Relaxed surfaces of ZrZn2In (P4/mmm)

Miller indices refer to the conventional cell with roughly a = 4.2 Å, c = 4.1 Å. A slab's termination, or an adsorbate's site, needn't be the most stable one. Unless it was free, the lattice is the bulk crystal's, which may come from another functional.

A (111) slab with H added as an adsorbate (HIn3Zn6Zr3), relaxed in RPBE with the first 8 atoms held:
13
Lattice="5.9863 0 0 2.9422 5.2133 0 0 0 19.901" pbc="T T F"
In 1.447 0.845 5.892
Zn 4.514 0.905 6.251
Zn 3.007 3.486 6.251
Zr 5.943 3.47 6.356
Zr 3.044 1.777 8.7
Zn 6.037 1.777 8.7
Zn 4.515 4.384 8.7
In 7.508 4.384 8.7
Zr 0.18 0.103 11.039
Zn 3.122 0.17 11.262
Zn 1.685 2.634 11.262
In 4.715 2.751 11.403
H 7.551 4.405 12.002

A (111) slab with H added as an adsorbate (HIn3Zn6Zr3), relaxed in RPBE with the first 8 atoms held:
13
Lattice="5.9863 0 0 2.9422 5.2133 0 0 0 19.901" pbc="T T F"
In 1.447 0.845 5.892
Zn 4.514 0.905 6.251
Zn 3.007 3.486 6.251
Zr 5.943 3.47 6.356
Zr 3.044 1.777 8.7
Zn 6.037 1.777 8.7
Zn 4.515 4.384 8.7
In 7.508 4.384 8.7
Zr 0.058 0.025 11.085
Zn 7.413 2.653 11.238
Zn 5.964 5.138 11.246
In 4.503 2.62 11.436
H 1.564 0.904 12.074

A (111) slab with NH2 added as an adsorbate (H2In3NZn6Zr3), relaxed in RPBE with the first 8 atoms held:
15
Lattice="5.9863 0 0 2.9422 5.2133 0 0 0 19.901" pbc="T T F"
In 1.447 0.845 5.892
Zn 4.514 0.905 6.251
Zn 3.007 3.486 6.251
Zr 5.943 3.47 6.356
Zr 3.044 1.777 8.7
Zn 6.037 1.777 8.7
Zn 4.515 4.384 8.7
In 7.508 4.384 8.7
Zn 1.51 2.433 11.035
Zr 5.935 0.057 11.188
In 4.655 2.846 11.207
Zn 2.917 0.194 11.343
N 7.442 5.133 12.849
H 7.211 4.267 13.341
H 4.424 0.682 13.528

A (111) slab with NH2 added as an adsorbate (H2In3NZn6Zr3), relaxed in RPBE with the first 8 atoms held:
15
Lattice="5.9863 0 0 2.9422 5.2133 0 0 0 19.901" pbc="T T F"
In 1.447 0.845 5.892
Zn 4.514 0.905 6.251
Zn 3.007 3.486 6.251
Zr 5.943 3.47 6.356
Zr 3.044 1.777 8.7
Zn 6.037 1.777 8.7
Zn 4.515 4.384 8.7
In 7.508 4.384 8.7
Zn 2.912 0.059 11.044
Zn 1.477 2.509 11.04
In 4.642 2.716 11.243
Zr 8.898 5.202 11.337
N 8.585 5.038 13.38
H 7.855 4.533 13.881
H 0.244 0.297 14.071
